Relaxed crystal structures

ScGa3O6 (Pna21), relaxed in r2SCAN:
{"group": "Pna2_1", "cell": {"a": 5.082, "b": 9.035, "c": 9.385}, "sites": [["Sc", "4a", 0.7041, 0.845, 0], ["Ga", "4a", 0.2138, 0.347, 0.7772], ["Ga", "4a", 0.8208, 0.6526, 0.6886], ["Ga", "4a", 0.6969, 0.4538, 0.9849], ["O", "4a", 0.3458, 0.8463, 0.8855], ["O", "4a", 0.0278, 0.4965, 0.6239], ["O", "4a", 0.4776, 0.6719, 0.6282], ["O", "4a", 0.5305, 0.6744, 0.1256], ["O", "4a", 0.8749, 0.3272, 0.8609], ["O", "4a", 0.3748, 0.4898, 0.8927]]}

Sc3Ga5O12 (P21), relaxed in r2SCAN:
{"group": "P2_1", "cell": {"a": 8.8, "b": 9.726, "c": 5.228, "beta": 91.07}, "sites": [["Ga", "2a", 0.8226, -0.0047, 0.6754], ["Ga", "2a", 0.6548, 0, 0.1793], ["Sc", "2a", 0.3394, 0.7662, 0.1713], ["Ga", "2a", 0.136, 0.7965, 0.6526], ["Ga", "2a", 0.6573, 0.6966, 0.8411], ["Ga", "2a", 0.8498, 0.7044, 0.3454], ["Sc", "2a", 0.4584, 0.9879, 0.655], ["Sc", "2a", 0.0219, 1.003, 0.1519], ["O", "2a", 0.8322, 0.8948, 0.3444], ["O", "2a", 0.654, 0.8867, 0.8452], ["O", "2a", 0.4968, 0.6197, 0.0107], ["O", "2a", 0.0203, 0.641, 0.5282], ["O", "2a", 0.6834, 0.6351, 0.5132], ["O", "2a", 0.8312, 0.6405, 0.0178], ["O", "2a", 0.6655, 0.106, 0.5193], ["O", "2a", 0.8143, 0.1046, 0.0014], ["O", "2a", 0.3126, 0.8537, 0.8173], ["O", "2a", 0.161, 0.8684, 0.3261], ["O", "2a", 0.4989, 0.8919, 0.3216], ["O", "2a", 0.9896, 0.8997, 0.8162]]}

Sc3Ga5O12 (Pc), relaxed in r2SCAN:
{"group": "Pn", "cell": {"a": 9.697, "b": 5.2, "c": 8.794, "beta": 91.04}, "sites": [["Ga", "2a", 0, 0.4329, 0.834], ["Ga", "2a", -0.0031, 0.9273, 0.6616], ["Sc", "2a", 0.7681, 0.9237, 0.3375], ["Ga", "2a", 0.7825, 0.4256, 0.1358], ["Ga", "2a", 0.6996, 0.589, 0.655], ["Ga", "2a", 0.7015, 0.0921, 0.848], ["Sc", "2a", 0.9919, 0.4063, 0.4614], ["Sc", "2a", 0.993, 0.9136, 0.0305], ["O", "2a", 0.8915, 0.1008, 0.832], ["O", "2a", 0.8911, 0.5947, 0.6562], ["O", "2a", 0.6226, 0.7536, 0.4889], ["O", "2a", 0.6315, 0.2731, 0.0127], ["O", "2a", 0.636, 0.2603, 0.676], ["O", "2a", 0.6373, 0.7637, 0.8237], ["O", "2a", 0.1115, 0.2661, 0.6756], ["O", "2a", 0.1058, 0.772, 0.8247], ["O", "2a", 0.8586, 0.5733, 0.3132], ["O", "2a", 0.8598, 0.0951, 0.1607], ["O", "2a", 0.8974, 0.0683, 0.4982], ["O", "2a", 0.8888, 0.5825, 0.9872]]}
